Relaxed structures: Fm-3m CoSi2(110) on F-43m InSb(110)

3 cells of CoSi2(110) on 2 of InSb(110), with [1-1-2] along [001]; the film is strained by +0.4% and +0.4% in the plane and −0.3% along its normal. The learned potential PET-MAD placed the film on the substrate, for up to three pairs of terminations. DFT then relaxed up to 6 Å on each side of the interface, with the rest of the substrate held and the rest of the film rigid, and the same atoms of each slab alone.

The interface (21 Co, 20 In, 20 Sb and 42 Si atoms), relaxed in r2SCAN+rVV10:
103
Lattice="0 6.5275 0 -9.2313 0 0 0 0 48" pbc="T T F"
Sb -4.616 5.098 6.87
Sb 0 5.098 6.87
In -6.927 3.734 7.688
In -2.311 3.734 7.688
In -9.225 6.472 9.371
In -4.609 6.472 9.371
Sb -6.917 1.583 9.465
Sb -2.302 1.583 9.465
In -6.923 3.264 11.74
In -2.308 3.264 11.74
Sb -4.616 4.896 11.74
Sb 0 4.896 11.74
In -4.616 0 14.048
In 0 0 14.048
Sb -6.923 1.632 14.048
Sb -2.308 1.632 14.048
In -6.923 3.264 16.355
In -2.308 3.264 16.355
Sb -4.616 4.896 16.355
Sb 0 4.896 16.355
In -4.616 0 18.663
In 0 0 18.663
Sb -6.923 1.632 18.663
Sb -2.308 1.632 18.663
In -6.923 3.264 20.971
In -2.308 3.264 20.971
Sb -4.616 4.896 20.971
Sb 0 4.896 20.971
In -4.616 0 23.279
In 0 0 23.279
Sb -6.923 1.632 23.279
Sb -2.308 1.632 23.279
Sb -4.502 4.734 25.42
In -2.095 3.256 25.533
In -6.918 3.275 25.652
Sb -9.154 5.004 25.692
Sb -7.052 1.3 27.672
In -4.603 6.187 27.763
Sb -2.757 1.879 27.939
In -0.316 5.331 28.478
Co -8.163 0.8 29.913
Co -1.792 3.236 29.889
Si -5.845 0.833 30.044
Si -1.166 0.991 30
Si -4.191 3.143 29.956
Si -8.786 3.017 30.051
Si -7.219 5.189 30.069
Co -4.98 5.242 30.054
Si -2.741 5.267 30.079
Si -7.304 1.924 31.84
Co -4.971 1.983 31.753
Si -2.654 2.079 31.8
Co -1.92 6.415 31.836
Co -8.037 4.103 31.89
Si -5.737 4.16 31.899
Si -1.124 4.198 31.864
Si -8.815 6.314 31.871
Si -4.219 6.333 31.893
Co -8.044 0.885 33.728
Si -5.733 0.914 33.709
Si -1.128 0.921 33.726
Si -8.832 3.055 33.749
Si -4.215 3.068 33.702
Co -1.911 3.095 33.717
Si -7.276 5.249 33.734
Si -2.663 5.274 33.718
Co -4.971 5.256 33.752
Si -7.281 1.997 35.602
Co -4.976 1.994 35.602
Si -2.671 1.99 35.603
Co -8.053 4.17 35.602
Si -5.748 4.166 35.603
Si -1.127 4.173 35.602
Si -8.825 6.341 35.603
Si -4.204 6.349 35.602
Co -1.899 6.346 35.602
Si -5.749 0.902 37.448
Si -1.125 0.913 37.447
Si -8.826 3.078 37.448
Si -4.202 3.089 37.447
Si -7.279 5.265 37.447
Si -2.672 5.254 37.448
Co -8.053 0.906 37.477
Co -1.899 3.082 37.477
Co -4.976 5.258 37.477
Si -7.287 1.996 39.338
Co -4.979 1.996 39.323
Si -2.669 1.999 39.336
Co -8.056 4.172 39.323
Si -5.746 4.174 39.336
Si -1.133 4.172 39.338
Si -4.21 6.348 39.338
Co -1.902 6.348 39.323
Si -8.823 6.35 39.336
Si -5.792 0.854 41.103
Si -1.096 0.964 41.106
Si -8.869 3.03 41.103
Si -4.173 3.14 41.106
Si -2.715 5.206 41.103
Si -7.25 5.316 41.106
Co -8.06 0.909 41.169
Co -1.906 3.085 41.169
Co -4.983 5.261 41.169

The strained slab of Fm-3m CoSi2(110) alone (21 Co and 42 Si atoms), relaxed in r2SCAN+rVV10:
63
Lattice="0 6.5275 0 -9.2313 0 0 0 0 25.6" pbc="T T F"
Co -8.046 0.909 7.162
Co -1.891 3.084 7.163
Co -4.969 5.26 7.162
Si -5.758 0.879 7.257
Si -1.103 0.938 7.256
Si -8.835 3.055 7.257
Si -4.18 3.113 7.256
Si -2.68 5.231 7.257
Si -7.257 5.289 7.256
Si -7.284 1.988 9.036
Si -2.652 2.005 9.036
Si -5.73 4.181 9.036
Si -1.13 4.164 9.036
Si -4.207 6.339 9.036
Si -8.807 6.356 9.036
Co -4.968 1.996 9.055
Co -8.045 4.172 9.055
Co -1.891 6.348 9.055
Co -8.045 0.908 10.919
Si -5.737 0.906 10.927
Si -1.121 0.911 10.926
Si -8.814 3.082 10.927
Si -4.199 3.087 10.926
Co -1.891 3.084 10.919
Si -7.276 5.262 10.926
Co -4.968 5.26 10.919
Si -2.66 5.258 10.927
Si -7.272 1.999 12.8
Co -4.967 1.996 12.8
Si -2.663 1.992 12.801
Co -8.044 4.172 12.8
Si -5.74 4.168 12.801
Si -1.118 4.175 12.8
Si -8.817 6.344 12.801
Co -1.89 6.348 12.8
Si -4.195 6.351 12.8
Si -5.741 0.904 14.646
Si -1.116 0.916 14.645
Si -8.818 3.08 14.646
Si -4.193 3.091 14.645
Si -7.27 5.267 14.645
Si -2.664 5.256 14.646
Co -8.045 0.909 14.675
Co -1.891 3.084 14.675
Co -4.968 5.26 14.675
Si -7.278 1.998 16.536
Co -4.97 1.999 16.521
Si -2.66 2.001 16.534
Co -8.047 4.174 16.521
Si -5.738 4.177 16.534
Si -1.124 4.174 16.536
Si -8.815 6.353 16.534
Si -4.201 6.35 16.536
Co -1.893 6.35 16.521
Si -5.784 0.856 18.3
Si -1.088 0.966 18.304
Si -8.861 3.032 18.3
Si -4.165 3.142 18.304
Si -2.706 5.208 18.3
Si -7.242 5.318 18.304
Co -8.052 0.912 18.367
Co -1.897 3.087 18.367
Co -4.974 5.263 18.367
